Relaxed structures from a DFT study of these cases:
- tricarbonyl(trimethylenemethane)ruthenium adsorbed on a full inhibitor layer of methanethiol (bound by MeSH → CH3S* + ½ H2; 6.2 per nm²) on bare TiN(100)
- the reaction Ru(tmm)(CO)3 → Ru(tmm)(CO)2* + CO* (Ru(tmm)(CO)3 = tricarbonyl(trimethylenemethane)ruthenium) at a full inhibitor layer of methanethiol (bound by MeSH → CH3S* + ½ H2; 6.2 per nm²) on bare TiN(100)
- the reaction [CH3S]* + Ru(tmm)(CO)3 → [CH3S]Ru(tmm)(CO)2* + CO (Ru(tmm)(CO)3 = tricarbonyl(trimethylenemethane)ruthenium) at a full inhibitor layer of methanethiol (bound by MeSH → CH3S* + ½ H2; 6.2 per nm²) on bare TiN(100)
- tricarbonyl(trimethylenemethane)ruthenium adsorbed on a full inhibitor layer of methanethiol (bound by MeSH → CH3S* + ½ H2; 6.2 per nm²), less one molecule per cell, on bare TiN(100)
- the reaction [CH3S]* + Ru(tmm)(CO)3 → [CH3S]Ru(tmm)(CO)2* + CO (Ru(tmm)(CO)3 = tricarbonyl(trimethylenemethane)ruthenium) at a full inhibitor layer of methanethiol (bound by MeSH → CH3S* + ½ H2; 6.2 per nm²), less one molecule per cell, on bare TiN(100)
- the reaction Ru(tmm)(CO)3 → Ru(tmm)(CO)2* + CO* (Ru(tmm)(CO)3 = tricarbonyl(trimethylenemethane)ruthenium) at a full inhibitor layer of methanethiol (bound by MeSH → CH3S* + ½ H2; 6.2 per nm²), less one molecule per cell, on bare TiN(100)

They can include metastable forms and reference structures, such as a clean host or a free molecule. Learned potentials proposed many of the starting structures, and made any amorphous part.

A slab (C18H39N80O3RuS11Ti80), relaxed in r2SCAN+rVV10 with the first 80 atoms held:
232
Lattice="13.3585 0 0 0 13.3585 0 0 0 30" pbc="T T F"
N 0 0 6
N 6.679 0 6
Ti 4.676 0.668 6
Ti 11.355 0.668 6
N 2.672 1.336 6
N 9.351 1.336 6
Ti 0.668 2.004 6
Ti 7.347 2.004 6
N 5.343 2.672 6
N 12.023 2.672 6
Ti 3.34 3.34 6
Ti 10.019 3.34 6
N 1.336 4.008 6
N 8.015 4.008 6
Ti 6.011 4.676 6
Ti 12.691 4.676 6
N 4.008 5.343 6
N 10.687 5.343 6
Ti 2.004 6.011 6
Ti 8.683 6.011 6
N 0 6.679 6
N 6.679 6.679 6
Ti 4.676 7.347 6
Ti 11.355 7.347 6
N 2.672 8.015 6
N 9.351 8.015 6
Ti 0.668 8.683 6
Ti 7.347 8.683 6
N 5.343 9.351 6
N 12.023 9.351 6
Ti 3.34 10.019 6
Ti 10.019 10.019 6
N 1.336 10.687 6
N 8.015 10.687 6
Ti 6.011 11.355 6
Ti 12.691 11.355 6
N 4.008 12.023 6
N 10.687 12.023 6
Ti 2.004 12.691 6
Ti 8.683 12.691 6
Ti 0 0 8.112
Ti 6.679 0 8.112
N 4.676 0.668 8.112
N 11.355 0.668 8.112
Ti 2.672 1.336 8.112
Ti 9.351 1.336 8.112
N 0.668 2.004 8.112
N 7.347 2.004 8.112
Ti 5.343 2.672 8.112
Ti 12.023 2.672 8.112
N 3.34 3.34 8.112
N 10.019 3.34 8.112
Ti 1.336 4.008 8.112
Ti 8.015 4.008 8.112
N 6.011 4.676 8.112
N 12.691 4.676 8.112
Ti 4.008 5.343 8.112
Ti 10.687 5.343 8.112
N 2.004 6.011 8.112
N 8.683 6.011 8.112
Ti 0 6.679 8.112
Ti 6.679 6.679 8.112
N 4.676 7.347 8.112
N 11.355 7.347 8.112
Ti 2.672 8.015 8.112
Ti 9.351 8.015 8.112
N 0.668 8.683 8.112
N 7.347 8.683 8.112
Ti 5.343 9.351 8.112
Ti 12.023 9.351 8.112
N 3.34 10.019 8.112
N 10.019 10.019 8.112
Ti 1.336 10.687 8.112
Ti 8.015 10.687 8.112
N 6.011 11.355 8.112
N 12.691 11.355 8.112
Ti 4.008 12.023 8.112
Ti 10.687 12.023 8.112
N 2.004 12.691 8.112
N 8.683 12.691 8.112
N 6.681 0.019 10.244
Ti 11.355 0.593 10.205
Ti 4.634 0.706 10.218
N 9.355 1.329 10.232
Ti 0.71 1.967 10.221
Ti 7.357 2.057 10.211
N 12.024 2.649 10.245
N 5.352 2.687 10.249
Ti 3.348 3.338 10.243
Ti 10.005 3.379 10.21
Ti 6.012 4.68 10.217
Ti 12.677 4.677 10.232
Ti 1.991 6.012 10.238
Ti 8.708 5.962 10.236
N 6.682 6.696 10.247
Ti 11.357 7.334 10.22
Ti 4.633 7.384 10.233
N 9.351 8.018 10.245
Ti 0.693 8.659 10.246
Ti 7.353 8.733 10.198
Ti 3.345 10.021 10.241
Ti 10.014 10.076 10.233
Ti 12.681 11.337 10.238
Ti 6.011 11.359 10.222
N 10.698 12.008 10.225
Ti 8.713 12.633 10.192
N 2.672 1.334 10.287
N 1.335 3.994 10.267
N 8.015 4.018 10.289
N 10.69 5.342 10.289
N 4.003 5.356 10.263
N 13.351 6.668 10.258
N 2.667 8.016 10.289
N 12.02 9.341 10.258
N 5.348 9.366 10.251
N 1.337 10.676 10.281
N 8.007 10.694 10.269
N 4.005 12.038 10.267
Ti 1.995 12.688 10.254
N 13.356 13.337 10.25
Ti 6.683 0.02 12.207
Ti 9.368 1.289 12.196
Ti 12.018 2.661 12.205
Ti 6.676 6.684 12.21
Ti 9.34 8.024 12.221
N 7.389 8.674 12.236
N 8.696 12.696 12.213
N 11.301 0.639 12.266
N 4.723 0.728 12.259
N 0.626 1.944 12.268
N 7.403 1.974 12.297
Ti 5.37 2.725 12.344
N 10.047 3.278 12.263
N 3.395 3.357 12.328
N 12.692 4.579 12.306
N 6.007 4.756 12.267
N 1.945 5.985 12.29
N 4.714 7.405 12.312
N 11.311 7.37 12.261
N 0.635 8.629 12.327
Ti 5.378 9.4 12.349
N 3.404 10.047 12.286
N 9.949 10.045 12.281
N 12.693 11.316 12.314
N 6.014 11.443 12.299
N 1.959 12.673 12.343
Ti 1.365 3.931 12.361
Ti 3.963 5.393 12.363
N 8.666 6.054 12.358
Ti 13.335 6.639 12.359
Ti 12.043 9.363 12.355
Ti 1.391 10.62 12.386
Ti 3.989 12.096 12.367
Ti 13.324 13.313 12.358
Ti 8.017 3.987 12.635
Ti 10.704 5.346 12.645
Ti 7.997 10.729 12.633
Ti 2.684 1.328 12.695
Ti 2.693 8.004 12.698
Ti 10.729 11.94 12.945
H 10.17 7.932 14.537
S 6.61 9.597 14.548
S 3.782 0.029 14.584
H 11.222 1.734 14.573
S 1.648 2.616 14.584
S 6.339 3.482 14.558
S 9.537 4.295 14.607
S 3.173 6.337 14.574
S 12.152 6.344 14.563
S 2.315 9.607 14.595
S 8.893 12.21 14.639
S 11.509 9.957 14.673
S 12.409 12.965 14.681
H 9.158 9.392 14.858
H 7.406 1.34 14.96
H 5.4 7.182 15.025
H 12.984 4.145 15.141
C 10.101 8.889 15.066
H 8.377 6.355 15.156
C 11.75 1.155 15.341
H 3.76 3.581 15.28
H 1.706 12.357 15.286
H 0.406 8.346 15.404
H 5.95 11.761 15.419
C 6.935 2.109 15.578
C 4.537 6.887 15.623
H 12.572 1.75 15.738
C 12.781 5.071 15.677
C 8.868 5.558 15.719
C 5.846 10.726 15.745
C 2.883 3.177 15.782
H 4.786 10.482 15.823
C 2.561 12.806 15.786
C 1.213 8.919 15.857
H 11.03 0.933 16.129
H 6.089 1.669 16.108
H 0.351 5.429 16.125
H 10.131 8.64 16.128
H 4.223 7.75 16.213
H 7.675 2.476 16.291
H 9.68 5.986 16.308
H 4.818 6.067 16.285
C 9.185 11.661 16.349
H 2.216 0.295 16.378
H 3.182 2.327 16.398
H 2.434 3.953 16.403
H 8.131 5.095 16.376
H 0.786 9.741 16.432
H 3.031 12.065 16.434
H 12.04 4.885 16.455
H 1.802 8.273 16.509
H 8.702 10.704 16.538
H 10.257 11.574 16.525
H 6.329 10.593 16.713
H 8.754 12.414 17.01
H 6.2 4.254 17.304
O 7.449 7.883 17.52
H 4.519 4.077 18.01
C 5.567 4.298 18.181
C 6.852 7.217 18.234
H 8.152 4.459 18.831
O 3.132 7.291 18.984
C 4.178 6.873 19.183
C 6.122 4.033 19.471
Ru 5.905 6.103 19.471
C 7.46 4.499 19.664
H 4.183 4.039 20.442
C 5.235 4.265 20.567
H 7.9 4.429 20.651
C 6.38 7.109 21.025
H 5.621 4.195 21.576
O 6.665 7.675 21.978

A slab (C18H39N80O3RuS11Ti80), relaxed in r2SCAN+rVV10 with the first 80 atoms held:
232
Lattice="13.3585 0 0 0 13.3585 0 0 0 30" pbc="T T F"
N 0 0 6
N 6.679 0 6
Ti 4.676 0.668 6
Ti 11.355 0.668 6
N 2.672 1.336 6
N 9.351 1.336 6
Ti 0.668 2.004 6
Ti 7.347 2.004 6
N 5.343 2.672 6
N 12.023 2.672 6
Ti 3.34 3.34 6
Ti 10.019 3.34 6
N 1.336 4.008 6
N 8.015 4.008 6
Ti 6.011 4.676 6
Ti 12.691 4.676 6
N 4.008 5.343 6
N 10.687 5.343 6
Ti 2.004 6.011 6
Ti 8.683 6.011 6
N 0 6.679 6
N 6.679 6.679 6
Ti 4.676 7.347 6
Ti 11.355 7.347 6
N 2.672 8.015 6
N 9.351 8.015 6
Ti 0.668 8.683 6
Ti 7.347 8.683 6
N 5.343 9.351 6
N 12.023 9.351 6
Ti 3.34 10.019 6
Ti 10.019 10.019 6
N 1.336 10.687 6
N 8.015 10.687 6
Ti 6.011 11.355 6
Ti 12.691 11.355 6
N 4.008 12.023 6
N 10.687 12.023 6
Ti 2.004 12.691 6
Ti 8.683 12.691 6
Ti 0 0 8.112
Ti 6.679 0 8.112
N 4.676 0.668 8.112
N 11.355 0.668 8.112
Ti 2.672 1.336 8.112
Ti 9.351 1.336 8.112
N 0.668 2.004 8.112
N 7.347 2.004 8.112
Ti 5.343 2.672 8.112
Ti 12.023 2.672 8.112
N 3.34 3.34 8.112
N 10.019 3.34 8.112
Ti 1.336 4.008 8.112
Ti 8.015 4.008 8.112
N 6.011 4.676 8.112
N 12.691 4.676 8.112
Ti 4.008 5.343 8.112
Ti 10.687 5.343 8.112
N 2.004 6.011 8.112
N 8.683 6.011 8.112
Ti 0 6.679 8.112
Ti 6.679 6.679 8.112
N 4.676 7.347 8.112
N 11.355 7.347 8.112
Ti 2.672 8.015 8.112
Ti 9.351 8.015 8.112
N 0.668 8.683 8.112
N 7.347 8.683 8.112
Ti 5.343 9.351 8.112
Ti 12.023 9.351 8.112
N 3.34 10.019 8.112
N 10.019 10.019 8.112
Ti 1.336 10.687 8.112
Ti 8.015 10.687 8.112
N 6.011 11.355 8.112
N 12.691 11.355 8.112
Ti 4.008 12.023 8.112
Ti 10.687 12.023 8.112
N 2.004 12.691 8.112
N 8.683 12.691 8.112
N 6.68 0.019 10.244
Ti 11.355 0.593 10.205
Ti 4.634 0.706 10.218
N 9.355 1.329 10.232
Ti 0.71 1.967 10.22
Ti 7.356 2.057 10.211
N 12.023 2.65 10.245
N 5.352 2.686 10.249
Ti 3.348 3.337 10.243
Ti 10.004 3.379 10.21
Ti 6.012 4.68 10.216
Ti 12.676 4.677 10.232
Ti 1.991 6.011 10.237
Ti 8.707 5.962 10.235
N 6.682 6.696 10.247
Ti 11.357 7.333 10.219
Ti 4.633 7.384 10.234
N 9.35 8.018 10.244
Ti 0.693 8.658 10.246
Ti 7.352 8.733 10.198
Ti 3.346 10.021 10.241
Ti 10.014 10.076 10.233
Ti 12.682 11.337 10.238
Ti 6.011 11.36 10.223
N 10.698 12.008 10.225
Ti 8.713 12.634 10.192
N 13.357 13.337 10.25
N 2.672 1.334 10.287
N 1.335 3.994 10.268
N 8.014 4.018 10.289
N 10.689 5.341 10.289
N 4.003 5.356 10.262
N 13.351 6.668 10.258
N 2.667 8.016 10.29
N 12.021 9.341 10.257
N 5.348 9.365 10.251
N 1.337 10.676 10.281
N 8.007 10.694 10.271
N 4.006 12.038 10.267
Ti 1.995 12.688 10.252
Ti 6.683 0.02 12.208
Ti 9.368 1.288 12.196
Ti 12.017 2.662 12.205
Ti 6.676 6.684 12.21
Ti 9.34 8.024 12.218
N 7.389 8.672 12.237
N 8.697 12.695 12.212
N 11.301 0.639 12.265
N 4.722 0.729 12.26
N 0.626 1.945 12.266
N 7.403 1.974 12.299
Ti 5.37 2.725 12.346
N 10.047 3.279 12.263
N 3.395 3.356 12.327
N 12.691 4.58 12.306
N 6.006 4.756 12.264
N 1.944 5.985 12.286
N 4.714 7.405 12.317
N 11.31 7.371 12.26
N 0.635 8.629 12.327
Ti 5.38 9.4 12.346
N 3.405 10.048 12.284
N 9.951 10.044 12.284
N 12.696 11.317 12.312
N 6.014 11.443 12.3
N 1.958 12.672 12.341
Ti 1.366 3.931 12.362
Ti 3.964 5.393 12.363
N 8.666 6.053 12.357
Ti 13.332 6.638 12.359
Ti 12.045 9.363 12.35
Ti 1.393 10.62 12.387
Ti 3.989 12.096 12.367
Ti 13.324 13.313 12.357
Ti 8.015 3.987 12.637
Ti 10.701 5.346 12.647
Ti 8.002 10.73 12.624
Ti 2.682 1.327 12.695
Ti 2.691 8.001 12.695
Ti 10.733 11.942 12.945
H 10.149 7.968 14.518
S 3.776 0.026 14.582
H 11.214 1.734 14.573
S 1.648 2.613 14.583
S 6.33 3.493 14.557
S 9.532 4.292 14.608
S 3.155 6.305 14.571
S 12.146 6.344 14.563
S 2.324 9.599 14.595
S 6.616 9.616 14.552
S 8.904 12.228 14.64
S 11.526 9.972 14.668
S 12.414 12.973 14.68
H 7.455 1.39 14.996
H 9.181 9.425 14.956
H 12.952 4.134 15.134
H 5.251 7.396 15.089
C 10.128 8.904 15.088
H 8.368 6.345 15.163
C 11.754 1.162 15.338
H 3.767 3.559 15.278
H 1.701 12.354 15.284
H 0.406 8.351 15.398
H 5.962 11.802 15.36
C 6.917 2.13 15.593
C 4.516 6.814 15.648
H 12.577 1.763 15.723
C 12.774 5.064 15.67
C 8.862 5.55 15.727
C 5.851 10.778 15.715
C 2.887 3.164 15.782
H 4.79 10.539 15.797
C 2.559 12.795 15.784
C 1.22 8.911 15.854
H 11.044 0.94 16.136
H 6.057 1.649 16.061
H 0.357 5.407 16.1
H 4.991 5.916 16.05
H 10.228 8.603 16.133
H 9.677 5.979 16.31
H 2.219 0.281 16.385
H 3.177 2.313 16.399
H 7.592 2.518 16.357
H 2.447 3.943 16.404
H 8.132 5.085 16.39
H 0.807 9.732 16.44
C 9.205 11.701 16.355
H 3.029 12.047 16.424
H 12.043 4.891 16.462
H 4.129 7.433 16.459
H 1.806 8.255 16.498
H 10.271 11.535 16.51
H 8.651 10.79 16.578
H 6.328 10.672 16.69
H 6.742 7.744 16.894
H 8.848 12.496 17.009
H 8.293 8.549 17.443
C 7.41 7.981 17.711
O 3.718 9.516 18.248
H 5.524 6.247 18.443
C 4.713 9.238 18.74
C 7.47 7.115 18.847
C 6.223 6.524 19.222
Ru 6.375 8.74 19.547
C 7.144 10.489 19.544
O 7.636 11.522 19.519
H 9.166 8.156 19.711
C 8.265 7.597 19.933
H 6.172 5.949 20.138
H 8.262 7.049 20.866
C 5.745 8.761 21.354
O 5.389 8.733 22.441

A slab (C11H33N80S11Ti80), relaxed in r2SCAN+rVV10 with the first 80 atoms held:
215
Lattice="13.3585 0 0 0 13.3585 0 0 0 25" pbc="T T F"
N 0 0 6
N 6.679 0 6
Ti 4.676 0.668 6
Ti 11.355 0.668 6
N 2.672 1.336 6
N 9.351 1.336 6
Ti 0.668 2.004 6
Ti 7.347 2.004 6
N 5.343 2.672 6
N 12.023 2.672 6
Ti 3.34 3.34 6
Ti 10.019 3.34 6
N 1.336 4.008 6
N 8.015 4.008 6
Ti 6.011 4.676 6
Ti 12.691 4.676 6
N 4.008 5.343 6
N 10.687 5.343 6
Ti 2.004 6.011 6
Ti 8.683 6.011 6
N 0 6.679 6
N 6.679 6.679 6
Ti 4.676 7.347 6
Ti 11.355 7.347 6
N 2.672 8.015 6
N 9.351 8.015 6
Ti 0.668 8.683 6
Ti 7.347 8.683 6
N 5.343 9.351 6
N 12.023 9.351 6
Ti 3.34 10.019 6
Ti 10.019 10.019 6
N 1.336 10.687 6
N 8.015 10.687 6
Ti 6.011 11.355 6
Ti 12.691 11.355 6
N 4.008 12.023 6
N 10.687 12.023 6
Ti 2.004 12.691 6
Ti 8.683 12.691 6
Ti 0 0 8.112
Ti 6.679 0 8.112
N 4.676 0.668 8.112
N 11.355 0.668 8.112
Ti 2.672 1.336 8.112
Ti 9.351 1.336 8.112
N 0.668 2.004 8.112
N 7.347 2.004 8.112
Ti 5.343 2.672 8.112
Ti 12.023 2.672 8.112
N 3.34 3.34 8.112
N 10.019 3.34 8.112
Ti 1.336 4.008 8.112
Ti 8.015 4.008 8.112
N 6.011 4.676 8.112
N 12.691 4.676 8.112
Ti 4.008 5.343 8.112
Ti 10.687 5.343 8.112
N 2.004 6.011 8.112
N 8.683 6.011 8.112
Ti 0 6.679 8.112
Ti 6.679 6.679 8.112
N 4.676 7.347 8.112
N 11.355 7.347 8.112
Ti 2.672 8.015 8.112
Ti 9.351 8.015 8.112
N 0.668 8.683 8.112
N 7.347 8.683 8.112
Ti 5.343 9.351 8.112
Ti 12.023 9.351 8.112
N 3.34 10.019 8.112
N 10.019 10.019 8.112
Ti 1.336 10.687 8.112
Ti 8.015 10.687 8.112
N 6.011 11.355 8.112
N 12.691 11.355 8.112
Ti 4.008 12.023 8.112
Ti 10.687 12.023 8.112
N 2.004 12.691 8.112
N 8.683 12.691 8.112
N 6.68 0.019 10.244
Ti 11.355 0.594 10.206
Ti 4.634 0.705 10.218
N 9.355 1.329 10.231
Ti 0.71 1.967 10.22
Ti 7.356 2.058 10.211
N 12.024 2.65 10.245
N 5.353 2.687 10.25
Ti 3.348 3.338 10.243
Ti 10.004 3.379 10.21
Ti 6.013 4.68 10.217
Ti 12.678 4.677 10.232
Ti 1.992 6.012 10.238
Ti 8.707 5.962 10.235
N 6.683 6.696 10.247
Ti 11.357 7.334 10.22
Ti 4.633 7.384 10.234
N 9.351 8.018 10.244
Ti 0.694 8.658 10.246
Ti 7.353 8.734 10.198
Ti 3.346 10.021 10.243
Ti 10.013 10.076 10.233
Ti 12.682 11.336 10.238
Ti 6.011 11.359 10.222
N 10.699 12.009 10.225
Ti 8.713 12.633 10.191
N 2.671 1.334 10.287
N 1.336 3.994 10.268
N 8.015 4.018 10.288
N 10.69 5.342 10.29
N 4.004 5.357 10.263
N 13.351 6.668 10.258
N 2.668 8.017 10.289
N 12.021 9.341 10.258
N 5.348 9.366 10.252
N 1.337 10.676 10.28
N 8.007 10.694 10.268
N 4.006 12.038 10.267
Ti 1.995 12.688 10.254
N 13.356 13.337 10.25
Ti 6.684 0.02 12.207
Ti 9.369 1.29 12.196
Ti 12.019 2.664 12.205
Ti 6.679 6.684 12.209
Ti 9.341 8.027 12.218
N 7.389 8.674 12.238
N 8.697 12.696 12.212
N 11.301 0.64 12.267
N 4.723 0.729 12.26
N 0.626 1.945 12.268
N 7.403 1.974 12.298
Ti 5.369 2.725 12.344
N 10.047 3.279 12.263
N 3.396 3.357 12.328
N 12.691 4.58 12.305
N 6.008 4.757 12.264
N 1.947 5.986 12.291
N 4.715 7.405 12.315
N 11.31 7.371 12.26
N 0.636 8.629 12.327
Ti 5.379 9.397 12.349
N 3.405 10.046 12.288
N 9.949 10.045 12.28
N 12.694 11.317 12.313
N 6.016 11.442 12.301
N 1.959 12.673 12.342
Ti 1.368 3.931 12.362
Ti 3.965 5.396 12.364
N 8.666 6.054 12.357
Ti 13.334 6.637 12.359
Ti 12.045 9.362 12.353
Ti 1.393 10.62 12.385
Ti 3.99 12.096 12.366
Ti 13.322 13.313 12.357
Ti 8.014 3.986 12.641
Ti 10.701 5.347 12.645
Ti 7.995 10.731 12.633
Ti 2.682 1.328 12.696
Ti 2.692 8.003 12.7
Ti 10.73 11.942 12.941
H 10.175 7.934 14.546
S 3.78 0.029 14.582
H 11.242 1.737 14.577
S 1.652 2.618 14.583
S 6.335 3.491 14.555
S 9.537 4.292 14.607
S 3.172 6.324 14.578
S 12.157 6.34 14.563
S 2.315 9.608 14.596
S 6.61 9.602 14.559
S 8.894 12.22 14.634
S 11.513 9.96 14.671
S 12.416 12.961 14.684
H 9.164 9.397 14.859
H 7.405 1.356 14.98
H 12.884 4.106 15.139
H 5.384 7.183 15.069
C 10.107 8.895 15.07
H 8.381 6.347 15.172
C 11.762 1.151 15.346
H 3.768 3.576 15.267
H 1.704 12.358 15.284
H 0.404 8.346 15.4
H 5.989 11.784 15.414
C 6.919 2.124 15.587
H 12.587 1.739 15.748
C 12.79 5.056 15.662
C 8.869 5.546 15.732
C 4.529 6.846 15.654
C 5.838 10.754 15.732
C 2.896 3.17 15.776
H 4.769 10.544 15.773
C 2.558 12.807 15.784
C 1.208 8.922 15.854
H 0.416 5.357 16.023
H 11.037 0.933 16.131
H 6.064 1.681 16.1
H 10.14 8.653 16.134
H 7.642 2.499 16.313
H 4.824 5.998 16.274
H 9.687 5.965 16.318
H 4.201 7.675 16.284
C 9.185 11.676 16.345
H 2.213 0.298 16.375
H 3.199 2.317 16.384
H 2.456 3.941 16.408
H 8.135 5.077 16.387
H 0.776 9.745 16.425
H 3.027 12.067 16.434
H 12.103 4.94 16.502
H 1.795 8.278 16.511
H 8.686 10.727 16.537
H 10.256 11.57 16.517
H 6.281 10.605 16.717
H 8.769 12.438 17.004

A slab (C18H39N80O3RuS11Ti80), relaxed in r2SCAN+rVV10 with the first 80 atoms held:
232
Lattice="13.3585 0 0 0 13.3585 0 0 0 30" pbc="T T F"
N 0 0 6
N 6.679 0 6
Ti 4.676 0.668 6
Ti 11.355 0.668 6
N 2.672 1.336 6
N 9.351 1.336 6
Ti 0.668 2.004 6
Ti 7.347 2.004 6
N 5.343 2.672 6
N 12.023 2.672 6
Ti 3.34 3.34 6
Ti 10.019 3.34 6
N 1.336 4.008 6
N 8.015 4.008 6
Ti 6.011 4.676 6
Ti 12.691 4.676 6
N 4.008 5.343 6
N 10.687 5.343 6
Ti 2.004 6.011 6
Ti 8.683 6.011 6
N 0 6.679 6
N 6.679 6.679 6
Ti 4.676 7.347 6
Ti 11.355 7.347 6
N 2.672 8.015 6
N 9.351 8.015 6
Ti 0.668 8.683 6
Ti 7.347 8.683 6
N 5.343 9.351 6
N 12.023 9.351 6
Ti 3.34 10.019 6
Ti 10.019 10.019 6
N 1.336 10.687 6
N 8.015 10.687 6
Ti 6.011 11.355 6
Ti 12.691 11.355 6
N 4.008 12.023 6
N 10.687 12.023 6
Ti 2.004 12.691 6
Ti 8.683 12.691 6
Ti 0 0 8.112
Ti 6.679 0 8.112
N 4.676 0.668 8.112
N 11.355 0.668 8.112
Ti 2.672 1.336 8.112
Ti 9.351 1.336 8.112
N 0.668 2.004 8.112
N 7.347 2.004 8.112
Ti 5.343 2.672 8.112
Ti 12.023 2.672 8.112
N 3.34 3.34 8.112
N 10.019 3.34 8.112
Ti 1.336 4.008 8.112
Ti 8.015 4.008 8.112
N 6.011 4.676 8.112
N 12.691 4.676 8.112
Ti 4.008 5.343 8.112
Ti 10.687 5.343 8.112
N 2.004 6.011 8.112
N 8.683 6.011 8.112
Ti 0 6.679 8.112
Ti 6.679 6.679 8.112
N 4.676 7.347 8.112
N 11.355 7.347 8.112
Ti 2.672 8.015 8.112
Ti 9.351 8.015 8.112
N 0.668 8.683 8.112
N 7.347 8.683 8.112
Ti 5.343 9.351 8.112
Ti 12.023 9.351 8.112
N 3.34 10.019 8.112
N 10.019 10.019 8.112
Ti 1.336 10.687 8.112
Ti 8.015 10.687 8.112
N 6.011 11.355 8.112
N 12.691 11.355 8.112
Ti 4.008 12.023 8.112
Ti 10.687 12.023 8.112
N 2.004 12.691 8.112
N 8.683 12.691 8.112
Ti 11.319 0.611 10.246
Ti 4.635 0.707 10.219
N 9.355 1.331 10.233
Ti 0.707 1.96 10.224
Ti 7.391 2.039 10.243
N 5.356 2.683 10.241
Ti 3.341 3.337 10.235
Ti 9.999 3.347 10.247
Ti 6.015 4.673 10.212
Ti 12.675 4.674 10.229
Ti 1.992 6.013 10.233
Ti 8.714 5.961 10.232
N 6.683 6.694 10.243
Ti 11.36 7.334 10.216
Ti 4.631 7.383 10.227
N 9.352 8.02 10.24
Ti 0.695 8.659 10.24
Ti 7.353 8.733 10.193
N 5.347 9.365 10.247
Ti 3.345 10.022 10.239
Ti 10.006 10.081 10.229
Ti 12.679 11.344 10.236
Ti 6.017 11.359 10.221
N 10.695 12.015 10.232
Ti 8.721 12.663 10.234
N 13.351 13.339 10.243
N 6.685 0.018 10.254
N 2.671 1.333 10.282
N 12.021 2.649 10.256
N 1.333 3.993 10.264
N 8.018 4.014 10.297
N 10.692 5.335 10.285
N 4.005 5.356 10.26
N 13.352 6.667 10.252
N 2.667 8.016 10.286
N 12.019 9.343 10.251
N 1.335 10.676 10.278
N 8.006 10.699 10.258
N 4.008 12.036 10.267
Ti 1.999 12.688 10.252
Ti 6.682 0.018 12.221
Ti 12.028 2.666 12.222
Ti 6.678 6.689 12.201
Ti 9.346 8.028 12.214
N 7.387 8.672 12.234
N 11.337 0.646 12.296
N 4.714 0.728 12.259
N 0.636 1.942 12.273
N 7.363 1.98 12.306
Ti 5.36 2.722 12.337
N 10.061 3.311 12.307
N 3.393 3.358 12.303
N 12.701 4.583 12.299
N 6.012 4.76 12.252
N 1.948 5.987 12.285
N 8.662 6.066 12.32
N 4.711 7.4 12.306
N 11.315 7.369 12.256
N 0.637 8.629 12.316
Ti 5.363 9.388 12.342
Ti 12.047 9.361 12.34
N 3.4 10.044 12.285
N 9.95 10.041 12.264
N 12.682 11.31 12.301
N 6.012 11.431 12.303
N 1.962 12.668 12.327
N 8.692 12.684 12.257
Ti 9.369 1.31 12.353
Ti 1.368 3.938 12.353
Ti 3.968 5.395 12.359
Ti 13.342 6.641 12.353
Ti 1.394 10.62 12.38
Ti 3.987 12.092 12.364
Ti 13.315 13.305 12.357
Ti 8 3.994 12.63
Ti 10.702 5.351 12.634
Ti 2.682 1.327 12.699
Ti 2.689 8.002 12.698
Ti 7.968 10.704 12.664
Ti 10.71 11.905 12.963
S 6.178 3.532 14.543
H 10.309 7.811 14.475
S 3.773 0.022 14.578
C 9.326 1.362 14.585
S 1.685 2.658 14.567
S 9.417 4.522 14.629
S 3.154 6.326 14.571
S 12.232 6.344 14.561
H 9.166 9.209 14.641
S 6.527 9.532 14.557
S 2.3 9.61 14.59
S 11.49 9.91 14.665
S 8.799 11.924 14.672
S 12.537 12.829 14.676
H 11.867 1.812 14.798
H 8.315 6.67 14.857
C 10.116 8.772 14.956
H 5.381 7.108 15.125
H 6.754 1.252 15.178
H 3.772 3.627 15.329
H 12.79 4.098 15.289
H 1.735 12.313 15.345
H 0.386 8.368 15.414
C 12.266 1.054 15.486
C 8.623 5.871 15.536
H 5.914 11.698 15.453
O 9.333 1.483 15.726
C 6.42 2.158 15.69
C 12.934 5.107 15.673
C 4.486 6.835 15.683
H 4.653 10.473 15.716
C 5.726 10.661 15.732
C 2.887 3.203 15.801
H 0.643 5.298 15.782
C 2.583 12.808 15.814
H 13.225 1.413 15.854
C 1.198 8.939 15.859
H 7.733 5.481 16.03
H 10.045 8.561 16.023
H 5.465 1.937 16.163
H 11.57 0.938 16.312
H 4.714 6 16.348
H 9.32 6.273 16.27
H 4.167 7.702 16.265
C 8.948 11.187 16.322
H 2.224 0.311 16.379
H 3.17 2.342 16.407
H 7.149 2.437 16.448
H 2.419 3.958 16.433
H 0.781 9.768 16.431
H 8.422 10.236 16.367
H 1.786 8.292 16.512
H 3.086 12.113 16.487
H 12.443 5.204 16.642
H 10 11.053 16.566
H 6.12 10.478 16.732
H 8.492 11.882 17.023
H 11.059 3.608 17.304
H 8.662 4.159 17.446
Ru 9.374 1.473 18.035
C 10.963 3.041 18.223
C 7.732 0.57 18.284
C 8.599 3.562 18.346
C 10.496 13.331 18.277
O 6.725 0.062 18.513
O 11.205 12.474 18.567
H 11.882 2.704 18.688
H 7.674 3.618 18.906
C 9.803 3.229 19.027
C 9.625 2.205 20.033
H 10.502 1.82 20.54
H 8.718 2.217 20.626
